Relaxed structures from a DFT study of Mo(PhEt)2 adsorbed on Mo(110) precovered with 9.1 NH per nm²

They can include metastable forms and reference structures, such as a clean host or a free molecule. Learned potentials proposed many of the starting structures, and made any amorphous part.

A slab (C16H36Mo101N16), relaxed in rev-vdW-DF2 with the first 50 atoms held:
169
Lattice="13.6343 0 0 -4.5448 12.8545 0 0 0 27.5" pbc="T T F"
Mo 0 0 6
Mo 2.727 0 6
Mo 5.454 0 6
Mo 8.181 0 6
Mo 10.907 0 6
Mo -0.909 2.571 6
Mo 1.818 2.571 6
Mo 4.545 2.571 6
Mo 7.272 2.571 6
Mo 9.998 2.571 6
Mo -1.818 5.142 6
Mo 0.909 5.142 6
Mo 3.636 5.142 6
Mo 6.363 5.142 6
Mo 9.089 5.142 6
Mo -2.727 7.713 6
Mo 0 7.713 6
Mo 2.727 7.713 6
Mo 5.454 7.713 6
Mo 8.181 7.713 6
Mo -3.636 10.284 6
Mo -0.909 10.284 6
Mo 1.818 10.284 6
Mo 4.545 10.284 6
Mo 7.272 10.284 6
Mo 0.909 1.286 8.226
Mo 3.636 1.286 8.226
Mo 6.363 1.286 8.226
Mo 9.089 1.286 8.226
Mo 11.816 1.286 8.226
Mo 0 3.856 8.226
Mo 2.727 3.856 8.226
Mo 5.454 3.856 8.226
Mo 8.181 3.856 8.226
Mo 10.907 3.856 8.226
Mo -0.909 6.427 8.226
Mo 1.818 6.427 8.226
Mo 4.545 6.427 8.226
Mo 7.272 6.427 8.226
Mo 9.999 6.427 8.226
Mo -1.818 8.998 8.226
Mo 0.909 8.998 8.226
Mo 3.636 8.998 8.226
Mo 6.363 8.998 8.226
Mo 9.089 8.998 8.226
Mo -2.727 11.569 8.226
Mo 0 11.569 8.226
Mo 2.727 11.569 8.226
Mo 5.454 11.569 8.226
Mo 8.181 11.569 8.226
Mo 13.626 0.002 10.447
Mo -1.774 5.147 10.426
Mo 0.932 5.147 10.411
Mo 9.142 5.135 10.403
Mo 3.65 5.161 10.427
Mo 6.404 5.165 10.448
Mo -0.044 7.703 10.447
Mo 10.864 7.707 10.424
Mo -0.992 10.255 10.446
Mo 5.453 0.009 10.453
Mo 8.178 -0.001 10.46
Mo -0.829 2.594 10.471
Mo 1.894 2.604 10.46
Mo 4.627 2.607 10.458
Mo 7.358 2.598 10.458
Mo 10.084 2.588 10.467
Mo 2.687 7.692 10.473
Mo 5.414 7.709 10.474
Mo 8.146 7.712 10.493
Mo 1.728 10.263 10.469
Mo 4.46 10.265 10.462
Mo 7.186 10.266 10.476
Mo 9.902 10.252 10.473
Mo -1.832 12.846 10.47
Mo 6.366 12.849 10.467
Mo -0.874 6.442 12.536
Mo 10.04 6.386 12.531
Mo 7.346 6.374 12.596
Mo 1.816 6.476 12.632
Mo -3.14 11.61 12.646
Mo 4.026 1.34 12.69
Mo 6.749 1.316 12.691
Mo 9.483 1.301 12.705
Mo 12.199 1.293 12.693
Mo 1.293 1.356 12.688
Mo 5.478 3.846 12.716
Mo 8.209 3.834 12.717
Mo 10.941 3.831 12.732
Mo 0.034 3.877 12.725
Mo 2.764 3.876 12.712
Mo 4.589 6.442 12.669
Mo -1.94 8.992 12.743
Mo 0.757 9.062 12.738
Mo 5.037 11.507 12.703
Mo 7.809 11.486 12.706
Mo -0.433 11.559 12.687
Mo 2.311 11.551 12.692
Mo 9.071 8.945 12.814
Mo 3.493 9.032 12.77
Mo 6.267 8.981 12.776
N -0.001 0.008 13.737
N 2.705 0.035 13.736
N 5.425 0.019 13.751
N 8.162 0.001 13.759
N 6.357 12.827 13.755
N 6.052 7.218 13.924
N 3.203 7.276 13.944
N 1.39 2.988 13.981
N 4.099 2.972 13.997
N 6.831 2.965 13.994
N 9.564 2.957 14.005
N 12.305 2.964 13.993
N 2.135 9.943 14.014
N 4.916 9.898 14.034
N 7.694 9.885 14.017
N -0.61 9.974 14.012
H 10.207 6.421 14.489
C 9.534 7.373 14.622
H -2.143 8.302 14.637
H 0.029 0.004 14.769
H 2.685 0.024 14.768
H 5.417 0.017 14.783
C 10.388 8.602 14.761
H 3.607 12.846 14.79
H 6.362 12.824 14.786
H 5.981 7.233 14.947
H 1.458 2.943 15.005
H 6.872 2.929 15.02
H 9.604 2.936 15.031
H 12.373 2.908 15.017
H 4.137 2.958 15.023
H 3.181 7.32 14.969
H 7.64 9.888 15.042
H -0.613 9.958 15.04
H 2.074 9.956 15.04
H 4.883 9.886 15.062
H -0.28 6.149 15.218
H 7.999 6.163 15.612
C 8.554 7.102 15.674
C 10.158 9.479 15.915
H 1.949 5.458 15.953
H 0.472 7.517 16.043
H -2.873 10.385 16.026
C 0.059 6.507 16.212
H 11.619 4.727 16.377
C 8.206 8.098 16.627
C 1.159 5.564 16.714
C 9.011 9.28 16.723
H 0.748 4.561 16.915
H 6.212 6.002 16.906
Mo 10.388 7.475 16.895
C 11.529 5.53 17.113
C -1.116 6.577 17.142
H 6.167 8.503 17.113
H 8.793 9.992 17.527
H 1.609 5.934 17.648
C 7.017 7.94 17.55
C 6.571 6.503 17.819
H 9.749 4.706 18.058
C 10.488 5.512 18.081
C -1.264 7.626 18.075
H -0.54 8.446 18.069
H 7.4 5.904 18.224
H 5.746 6.486 18.545
H 7.247 8.441 18.506
C -2.402 7.695 18.939
C 10.315 6.592 18.975
H -2.522 8.53 19.632
H 9.475 6.603 19.671

A slab (C16H36Mo101N16), relaxed in rev-vdW-DF2 with the first 50 atoms held:
169
Lattice="13.6343 0 0 -4.5448 12.8545 0 0 0 27.5" pbc="T T F"
Mo 0 0 6
Mo 2.727 0 6
Mo 5.454 0 6
Mo 8.181 0 6
Mo 10.907 0 6
Mo -0.909 2.571 6
Mo 1.818 2.571 6
Mo 4.545 2.571 6
Mo 7.272 2.571 6
Mo 9.998 2.571 6
Mo -1.818 5.142 6
Mo 0.909 5.142 6
Mo 3.636 5.142 6
Mo 6.363 5.142 6
Mo 9.089 5.142 6
Mo -2.727 7.713 6
Mo 0 7.713 6
Mo 2.727 7.713 6
Mo 5.454 7.713 6
Mo 8.181 7.713 6
Mo -3.636 10.284 6
Mo -0.909 10.284 6
Mo 1.818 10.284 6
Mo 4.545 10.284 6
Mo 7.272 10.284 6
Mo 0.909 1.286 8.226
Mo 3.636 1.286 8.226
Mo 6.363 1.286 8.226
Mo 9.089 1.286 8.226
Mo 11.816 1.286 8.226
Mo 0 3.856 8.226
Mo 2.727 3.856 8.226
Mo 5.454 3.856 8.226
Mo 8.181 3.856 8.226
Mo 10.907 3.856 8.226
Mo -0.909 6.427 8.226
Mo 1.818 6.427 8.226
Mo 4.545 6.427 8.226
Mo 7.272 6.427 8.226
Mo 9.999 6.427 8.226
Mo -1.818 8.998 8.226
Mo 0.909 8.998 8.226
Mo 3.636 8.998 8.226
Mo 6.363 8.998 8.226
Mo 9.089 8.998 8.226
Mo -2.727 11.569 8.226
Mo 0 11.569 8.226
Mo 2.727 11.569 8.226
Mo 5.454 11.569 8.226
Mo 8.181 11.569 8.226
Mo -1.774 5.149 10.426
Mo 0.951 5.149 10.447
Mo 9.138 5.138 10.411
Mo 3.652 5.155 10.433
Mo -0.058 7.712 10.428
Mo 5.436 7.71 10.436
Mo 10.861 7.704 10.427
Mo -0.99 10.253 10.446
Mo 5.455 0.004 10.455
Mo 13.632 0 10.45
Mo -0.819 2.598 10.468
Mo 1.902 2.589 10.454
Mo 4.623 2.598 10.461
Mo 7.358 2.598 10.46
Mo 10.087 2.593 10.465
Mo 6.39 5.176 10.46
Mo 2.697 7.688 10.459
Mo 8.152 7.711 10.495
Mo 1.728 10.255 10.462
Mo 4.47 10.259 10.459
Mo 7.201 10.271 10.472
Mo 9.909 10.254 10.476
Mo -1.826 12.84 10.472
Mo 6.37 12.848 10.461
Mo 3.638 12.853 10.457
Mo -0.912 6.421 12.537
Mo 7.294 6.37 12.595
Mo 10.03 6.391 12.552
Mo 1.745 6.473 12.594
Mo 4.037 1.338 12.697
Mo 6.77 1.308 12.691
Mo 9.496 1.299 12.699
Mo 12.213 1.291 12.69
Mo 1.319 1.368 12.695
Mo 5.528 3.807 12.704
Mo 8.229 3.833 12.722
Mo 10.948 3.834 12.739
Mo 0.03 3.85 12.721
Mo 4.526 6.43 12.691
Mo -1.902 8.98 12.732
Mo 0.828 9.015 12.735
Mo 3.542 9.056 12.708
Mo -0.415 11.549 12.691
Mo 2.324 11.539 12.691
Mo 5.061 11.519 12.693
Mo 7.825 11.485 12.703
Mo -3.125 11.608 12.655
Mo 2.792 3.903 12.779
Mo 9.085 8.945 12.809
Mo 6.279 8.958 12.771
N 0.014 0.012 13.737
N 2.724 0.027 13.739
N 3.636 12.844 13.755
N 6.372 12.828 13.751
N 0.908 12.853 13.751
N 6.863 2.943 13.998
N 9.579 2.939 14.004
N 12.303 2.948 13.998
N 1.384 2.987 14.005
N 4.151 2.956 14.009
N 3.072 5.666 13.958
N 5.975 7.213 13.95
N -0.551 9.941 13.998
N 2.199 9.907 14.005
N 4.93 9.898 14.006
N 7.697 9.882 14.003
H 10.188 6.465 14.525
C 9.538 7.429 14.643
H -2.127 8.336 14.641
H 0.031 0.009 14.769
H 2.699 0.031 14.771
C 10.409 8.649 14.755
H 0.913 12.846 14.782
H 3.628 12.844 14.787
H 6.367 12.823 14.782
H 1.381 2.933 15.03
H 6.887 2.917 15.024
H 9.614 2.914 15.031
H 12.364 2.908 15.024
H 4.251 2.97 15.031
H 3.088 5.67 14.983
H 5.96 7.241 14.975
H -0.569 9.921 15.026
H 2.187 9.94 15.032
H 4.843 9.883 15.031
H 7.633 9.891 15.026
H -0.484 5.691 15.345
H 7.971 6.276 15.652
C 8.542 7.207 15.692
C 10.187 9.557 15.885
H 0.443 7.057 15.973
H -2.822 10.45 15.983
H 1.675 4.86 16.228
C -0.089 6.139 16.278
C 8.206 8.232 16.619
H 11.283 4.663 16.698
C 9.035 9.4 16.694
C 0.886 5.153 16.936
Mo 10.372 7.577 16.925
H 6.219 6.151 16.988
H 6.161 8.668 17.041
C -1.223 6.472 17.202
H 0.361 4.238 17.255
C 11.314 5.558 17.327
C 7 8.13 17.528
H 8.825 10.136 17.477
H 1.358 5.594 17.827
C 6.542 6.715 17.877
H -0.408 8.369 17.856
C -1.218 7.647 17.986
C 10.317 5.775 18.324
H 9.498 5.06 18.431
H 7.352 6.146 18.356
H 7.214 8.688 18.455
H 5.688 6.748 18.569
C -2.293 7.934 18.894
C 10.329 6.949 19.109
H -2.29 8.854 19.48
H 9.532 7.134 19.832

A slab (C16H36Mo101N16), relaxed in rev-vdW-DF2 with the first 50 atoms held:
169
Lattice="13.6343 0 0 -4.5448 12.8545 0 0 0 27.5" pbc="T T F"
Mo 0 0 6
Mo 2.727 0 6
Mo 5.454 0 6
Mo 8.181 0 6
Mo 10.907 0 6
Mo -0.909 2.571 6
Mo 1.818 2.571 6
Mo 4.545 2.571 6
Mo 7.272 2.571 6
Mo 9.998 2.571 6
Mo -1.818 5.142 6
Mo 0.909 5.142 6
Mo 3.636 5.142 6
Mo 6.363 5.142 6
Mo 9.089 5.142 6
Mo -2.727 7.713 6
Mo 0 7.713 6
Mo 2.727 7.713 6
Mo 5.454 7.713 6
Mo 8.181 7.713 6
Mo -3.636 10.284 6
Mo -0.909 10.284 6
Mo 1.818 10.284 6
Mo 4.545 10.284 6
Mo 7.272 10.284 6
Mo 0.909 1.286 8.226
Mo 3.636 1.286 8.226
Mo 6.363 1.286 8.226
Mo 9.089 1.286 8.226
Mo 11.816 1.286 8.226
Mo 0 3.856 8.226
Mo 2.727 3.856 8.226
Mo 5.454 3.856 8.226
Mo 8.181 3.856 8.226
Mo 10.907 3.856 8.226
Mo -0.909 6.427 8.226
Mo 1.818 6.427 8.226
Mo 4.545 6.427 8.226
Mo 7.272 6.427 8.226
Mo 9.999 6.427 8.226
Mo -1.818 8.998 8.226
Mo 0.909 8.998 8.226
Mo 3.636 8.998 8.226
Mo 6.363 8.998 8.226
Mo 9.089 8.998 8.226
Mo -2.727 11.569 8.226
Mo 0 11.569 8.226
Mo 2.727 11.569 8.226
Mo 5.454 11.569 8.226
Mo 8.181 11.569 8.226
Mo 13.618 0.004 10.446
Mo 1.863 2.603 10.438
Mo 4.589 2.627 10.416
Mo -1.78 5.132 10.435
Mo 0.93 5.147 10.421
Mo 9.113 5.134 10.445
Mo 3.663 5.172 10.443
Mo -0.055 7.712 10.435
Mo 10.86 7.71 10.429
Mo 1.738 10.257 10.431
Mo 3.655 12.843 10.412
Mo 2.676 0.015 10.458
Mo 5.439 0.038 10.454
Mo -0.839 2.59 10.476
Mo 7.337 2.562 10.469
Mo 10.082 2.561 10.465
Mo 6.38 5.169 10.477
Mo 2.695 7.7 10.463
Mo 5.438 7.722 10.467
Mo 8.147 7.728 10.474
Mo -0.981 10.295 10.47
Mo 4.478 10.265 10.455
Mo 7.207 10.275 10.48
Mo 9.913 10.269 10.477
Mo 6.362 12.846 10.47
Mo 10.046 6.403 12.545
Mo -0.906 6.457 12.541
Mo 6.571 1.189 12.626
Mo 3.947 1.489 12.637
Mo 8.28 3.816 12.634
Mo 1.722 6.548 12.62
Mo 2.387 11.479 12.617
Mo -3.085 11.656 12.636
Mo -0.308 11.652 12.644
Mo 9.375 1.293 12.72
Mo 12.184 1.296 12.687
Mo 1.314 1.414 12.713
Mo 10.948 3.82 12.745
Mo 2.765 4.016 12.709
Mo 7.251 6.322 12.697
Mo -1.952 9.014 12.721
Mo 0.743 9.087 12.716
Mo 5.045 11.501 12.705
Mo 7.829 11.491 12.71
Mo 5.537 3.849 12.775
Mo 0.057 3.887 12.754
Mo 4.492 6.46 12.757
Mo 6.247 8.941 12.788
Mo 9.063 8.935 12.8
Mo 3.487 9.031 12.763
N 0.025 0.026 13.724
N 2.818 0.059 13.73
N 3.512 12.835 13.769
N 6.337 12.848 13.756
N -0.616 10.061 13.936
N 5.348 2.138 14.01
N 9.524 2.935 14.008
N 12.316 2.957 14.005
N 1.487 3.059 14.031
N 7.049 4.672 13.987
N 4.161 4.785 14.004
N 3.09 7.346 13.962
N 5.984 7.267 13.988
N 4.909 9.898 14.034
N 7.686 9.885 13.994
N 2.119 9.966 13.992
H 10.153 6.498 14.524
H -2.119 8.336 14.623
C 9.527 7.473 14.656
C 10.423 8.678 14.746
H 0.044 0.009 14.757
H 2.799 0.047 14.762
H 3.523 12.793 14.798
H 6.357 12.848 14.787
H 5.312 2.142 15.037
H 12.365 2.887 15.03
H 9.548 2.985 15.034
H 7.029 4.647 15.014
H 4.137 4.854 15.03
H 5.911 7.232 15.011
H 3.025 7.376 14.987
H 7.615 9.876 15.016
H 2.061 10.011 15.016
H -0.639 10.102 14.963
H 1.526 3.034 15.057
H 4.853 9.874 15.06
H -0.3 6.239 15.25
H 7.971 6.359 15.726
C 8.56 7.275 15.737
C 10.229 9.611 15.861
H -2.778 10.505 15.927
H 1.904 5.478 15.97
H 0.499 7.587 16.062
C 0.056 6.591 16.24
H 11.587 4.854 16.453
C 1.128 5.615 16.74
C 8.253 8.316 16.655
C 9.09 9.478 16.693
Mo 10.415 7.639 16.92
H 0.686 4.628 16.951
H 6.206 6.285 17.07
H 6.227 8.786 17.145
C 11.514 5.676 17.172
C -1.109 6.704 17.177
H 8.902 10.23 17.467
C 7.072 8.23 17.599
H 1.601 5.976 17.667
C 6.6 6.819 17.948
H 9.725 4.905 18.143
C 10.48 5.697 18.145
C -1.23 7.771 18.093
H -0.488 8.575 18.068
H 7.424 6.218 18.362
H 7.325 8.773 18.525
H 5.793 6.857 18.693
C 10.332 6.8 19.016
C -2.362 7.883 18.958
H -2.459 8.731 19.638
H 9.496 6.841 19.718

A slab (C16H36Mo101N16), relaxed in rev-vdW-DF2 with the first 50 atoms held:
169
Lattice="13.6343 0 0 -4.5448 12.8545 0 0 0 27.5" pbc="T T F"
Mo 0 0 6
Mo 2.727 0 6
Mo 5.454 0 6
Mo 8.181 0 6
Mo 10.907 0 6
Mo -0.909 2.571 6
Mo 1.818 2.571 6
Mo 4.545 2.571 6
Mo 7.272 2.571 6
Mo 9.998 2.571 6
Mo -1.818 5.142 6
Mo 0.909 5.142 6
Mo 3.636 5.142 6
Mo 6.363 5.142 6
Mo 9.089 5.142 6
Mo -2.727 7.713 6
Mo 0 7.713 6
Mo 2.727 7.713 6
Mo 5.454 7.713 6
Mo 8.181 7.713 6
Mo -3.636 10.284 6
Mo -0.909 10.284 6
Mo 1.818 10.284 6
Mo 4.545 10.284 6
Mo 7.272 10.284 6
Mo 0.909 1.286 8.226
Mo 3.636 1.286 8.226
Mo 6.363 1.286 8.226
Mo 9.089 1.286 8.226
Mo 11.816 1.286 8.226
Mo 0 3.856 8.226
Mo 2.727 3.856 8.226
Mo 5.454 3.856 8.226
Mo 8.181 3.856 8.226
Mo 10.907 3.856 8.226
Mo -0.909 6.427 8.226
Mo 1.818 6.427 8.226
Mo 4.545 6.427 8.226
Mo 7.272 6.427 8.226
Mo 9.999 6.427 8.226
Mo -1.818 8.998 8.226
Mo 0.909 8.998 8.226
Mo 3.636 8.998 8.226
Mo 6.363 8.998 8.226
Mo 9.089 8.998 8.226
Mo -2.727 11.569 8.226
Mo 0 11.569 8.226
Mo 2.727 11.569 8.226
Mo 5.454 11.569 8.226
Mo 8.181 11.569 8.226
Mo 5.448 0.002 10.444
Mo 1.894 2.579 10.447
Mo 0.953 5.129 10.428
Mo 3.644 5.142 10.433
Mo 9.139 5.141 10.408
Mo -1.768 5.152 10.431
Mo 10.862 7.712 10.432
Mo -1 10.271 10.445
Mo 1.73 10.262 10.438
Mo 4.49 10.262 10.432
Mo -0.819 2.592 10.476
Mo 4.622 2.595 10.456
Mo 7.361 2.598 10.452
Mo 10.09 2.588 10.463
Mo 6.396 5.173 10.451
Mo -0.04 7.708 10.464
Mo 2.702 7.681 10.467
Mo 5.42 7.718 10.45
Mo 8.146 7.718 10.502
Mo 7.199 10.271 10.482
Mo 9.909 10.252 10.482
Mo -1.82 12.836 10.474
Mo 3.639 12.834 10.468
Mo -4.544 12.851 10.453
Mo 6.386 12.852 10.464
Mo -0.921 6.404 12.541
Mo 10.026 6.388 12.548
Mo 7.294 6.373 12.597
Mo 2.344 11.577 12.637
Mo 4.037 1.314 12.688
Mo 6.777 1.321 12.677
Mo 9.518 1.294 12.702
Mo 12.223 1.282 12.696
Mo 1.325 1.356 12.699
Mo 5.537 3.799 12.698
Mo 8.248 3.835 12.715
Mo 10.959 3.829 12.735
Mo 0.053 3.866 12.72
Mo 4.593 6.352 12.674
Mo 1.807 6.482 12.711
Mo 0.791 9.031 12.664
Mo 3.452 9.046 12.685
Mo -0.379 11.508 12.711
Mo 5.055 11.497 12.692
Mo 7.826 11.469 12.717
Mo -3.122 11.595 12.661
Mo 2.807 3.891 12.778
Mo 9.064 8.943 12.821
Mo -1.916 8.961 12.755
Mo 6.208 8.966 12.787
N 2.73 0.008 13.747
N 5.468 0.001 13.727
N 3.636 12.848 13.729
N -4.525 12.852 13.743
N 6.373 12.815 13.756
N 4.17 2.927 13.997
N 6.882 2.941 13.981
N 9.591 2.935 14.004
N 1.399 2.977 14.002
N 12.322 2.953 13.989
N 3.154 5.577 13.979
N 5.968 7.226 13.953
N 2.093 8.134 13.979
N -0.517 9.902 14.025
N 4.799 9.892 14.03
N 7.649 9.861 14.011
H 10.152 6.433 14.516
C 9.496 7.394 14.636
H -2.173 8.318 14.658
H 2.697 0.021 14.779
H 5.492 0.001 14.758
C 10.358 8.615 14.778
H -4.506 12.848 14.775
H 3.59 12.827 14.76
H 6.367 12.813 14.787
H 1.408 2.943 15.028
H 4.273 2.944 15.019
H 6.918 2.883 15.005
H 9.621 2.92 15.031
H 12.392 2.91 15.013
H 3.239 5.594 15.002
H 5.93 7.229 14.976
H 2.178 8.068 15
H 7.596 9.87 15.035
H -0.522 9.842 15.051
H 4.769 9.873 15.058
H -0.44 5.92 15.326
H 7.914 6.218 15.594
C 8.482 7.149 15.663
C 10.124 9.496 15.927
H -2.888 10.387 16.053
H 1.686 5.03 16.194
H 0.404 7.225 16.171
C -0.106 6.26 16.329
H 11.324 4.648 16.485
C 8.129 8.156 16.602
C 8.958 9.322 16.715
C 0.869 5.225 16.903
H 6.129 6.072 16.884
Mo 10.281 7.483 16.926
H 6.079 8.587 17.015
H 0.354 4.27 17.094
C 11.282 5.474 17.202
C -1.295 6.449 17.223
C 6.912 8.031 17.494
H 8.737 10.04 17.512
C 6.446 6.607 17.794
H 1.299 5.568 17.857
H 9.435 4.798 18.138
C -1.38 7.529 18.128
H -0.599 8.294 18.116
C 10.229 5.55 18.154
H 7.249 6.02 18.261
H 7.116 8.559 18.441
H 5.586 6.621 18.479
C 10.126 6.656 19.027
C -2.519 7.692 18.979
H 9.281 6.74 19.714
H -2.591 8.549 19.651

A slab (C16H36Mo101N16), relaxed in rev-vdW-DF2 with the first 50 atoms held:
169
Lattice="13.6343 0 0 -4.5448 12.8545 0 0 0 27.5" pbc="T T F"
Mo 0 0 6
Mo 2.727 0 6
Mo 5.454 0 6
Mo 8.181 0 6
Mo 10.907 0 6
Mo -0.909 2.571 6
Mo 1.818 2.571 6
Mo 4.545 2.571 6
Mo 7.272 2.571 6
Mo 9.998 2.571 6
Mo -1.818 5.142 6
Mo 0.909 5.142 6
Mo 3.636 5.142 6
Mo 6.363 5.142 6
Mo 9.089 5.142 6
Mo -2.727 7.713 6
Mo 0 7.713 6
Mo 2.727 7.713 6
Mo 5.454 7.713 6
Mo 8.181 7.713 6
Mo -3.636 10.284 6
Mo -0.909 10.284 6
Mo 1.818 10.284 6
Mo 4.545 10.284 6
Mo 7.272 10.284 6
Mo 0.909 1.286 8.226
Mo 3.636 1.286 8.226
Mo 6.363 1.286 8.226
Mo 9.089 1.286 8.226
Mo 11.816 1.286 8.226
Mo 0 3.856 8.226
Mo 2.727 3.856 8.226
Mo 5.454 3.856 8.226
Mo 8.181 3.856 8.226
Mo 10.907 3.856 8.226
Mo -0.909 6.427 8.226
Mo 1.818 6.427 8.226
Mo 4.545 6.427 8.226
Mo 7.272 6.427 8.226
Mo 9.999 6.427 8.226
Mo -1.818 8.998 8.226
Mo 0.909 8.998 8.226
Mo 3.636 8.998 8.226
Mo 6.363 8.998 8.226
Mo 9.089 8.998 8.226
Mo -2.727 11.569 8.226
Mo 0 11.569 8.226
Mo 2.727 11.569 8.226
Mo 5.454 11.569 8.226
Mo 8.181 11.569 8.226
Mo 1.739 2.556 10.442
Mo 4.494 2.564 10.427
Mo -3.616 10.282 10.41
Mo 4.599 10.29 10.426
Mo 7.325 10.285 10.448
Mo -1.839 12.84 10.409
Mo 6.32 12.849 10.437
Mo 8.136 0 10.452
Mo 9.912 2.541 10.463
Mo 7.187 2.56 10.465
Mo 12.635 2.55 10.468
Mo -1.807 5.139 10.459
Mo 0.894 5.146 10.457
Mo 3.633 5.13 10.47
Mo 9.093 5.149 10.479
Mo 6.373 5.151 10.462
Mo -2.649 7.72 10.456
Mo 0.082 7.731 10.463
Mo 2.817 7.747 10.46
Mo 5.544 7.733 10.465
Mo 8.263 7.721 10.451
Mo -0.903 10.286 10.452
Mo 1.849 10.306 10.458
Mo 0.861 12.844 10.473
Mo 9.078 12.838 10.481
Mo 2.342 3.866 12.642
Mo -1.759 9.025 12.619
Mo 2.826 11.546 12.593
Mo 0.046 11.607 12.642
Mo 5.465 11.559 12.552
Mo 8.105 11.567 12.595
Mo 0.883 1.29 12.676
Mo 3.487 1.326 12.683
Mo 9.044 1.286 12.733
Mo 11.795 1.267 12.747
Mo -0.357 3.794 12.704
Mo 5.06 3.806 12.694
Mo 7.766 3.799 12.716
Mo 10.512 3.798 12.692
Mo 10.396 6.42 12.674
Mo -0.551 6.479 12.719
Mo 2.212 6.484 12.689
Mo 4.959 6.454 12.7
Mo 7.701 6.463 12.711
Mo 0.946 8.991 12.696
Mo 3.692 8.998 12.738
Mo 6.433 8.975 12.729
Mo 9.213 8.997 12.72
Mo -2.704 11.539 12.696
Mo 6.245 1.287 12.789
N 9.104 5.115 13.748
N 11.817 5.107 13.747
N 0.919 5.153 13.735
N 3.625 5.159 13.726
N 6.362 5.141 13.761
N 9.456 10.699 13.926
N 1.5 12.368 13.93
N 2.239 0.292 13.991
N 7.684 2.149 14.026
N -0.412 2.16 14.017
N 4.799 2.206 14.027
N 10.435 2.168 13.991
N 2.293 8.109 13.983
N 5.053 8.1 14.002
N 7.838 8.113 14.009
N -0.492 8.172 13.979
H 0.965 5.11 14.765
H 3.586 5.137 14.758
H 6.351 5.136 14.792
H 9.141 5.125 14.78
H 11.788 5.084 14.777
H 2.248 0.272 15.017
H -0.459 2.146 15.043
H 10.376 2.213 15.016
H 2.286 8.052 15.01
H 5.11 8.082 15.027
H 7.802 8.162 15.034
H -0.428 8.284 15.002
H 9.413 10.719 14.952
H 1.482 12.331 14.957
H 7.689 2.14 15.054
H 4.747 2.193 15.053
H 1.188 10.037 15.261
H -2.402 7.143 15.783
H -0.147 6.47 15.877
H -1.169 10.562 15.887
C 0.939 10.226 16.31
H 9.161 8.203 16.623
C -0.402 10.529 16.669
C -0.102 6.702 16.945
C 11.021 7.117 16.866
H -3.066 9.238 16.959
H 2.982 9.957 17.018
H 10.496 6.159 17.059
H 2.049 6.348 17.081
C 10.089 8.279 17.207
C 1.952 10.184 17.302
C 1.144 6.636 17.624
C -1.299 7.097 17.615
Mo 0.286 8.737 17.936
C -0.728 10.78 18.028
H 9.812 8.299 18.271
H -1.762 10.995 18.313
C 1.618 10.434 18.66
C 1.213 6.956 19.006
C -1.215 7.401 19.006
C 0.275 10.73 19.042
H 2.392 10.38 19.431
H 2.168 6.925 19.534
H -2.109 7.712 19.55
C 0.026 7.33 19.695
H 3.919 0.285 20.099
C -0.064 11.063 20.471
H 5.62 0.068 20.556
H -1.09 10.722 20.691
C 0.053 12.568 20.749
H 0.072 7.592 20.755
H 0.607 10.506 21.145
H -0.199 12.8 21.794
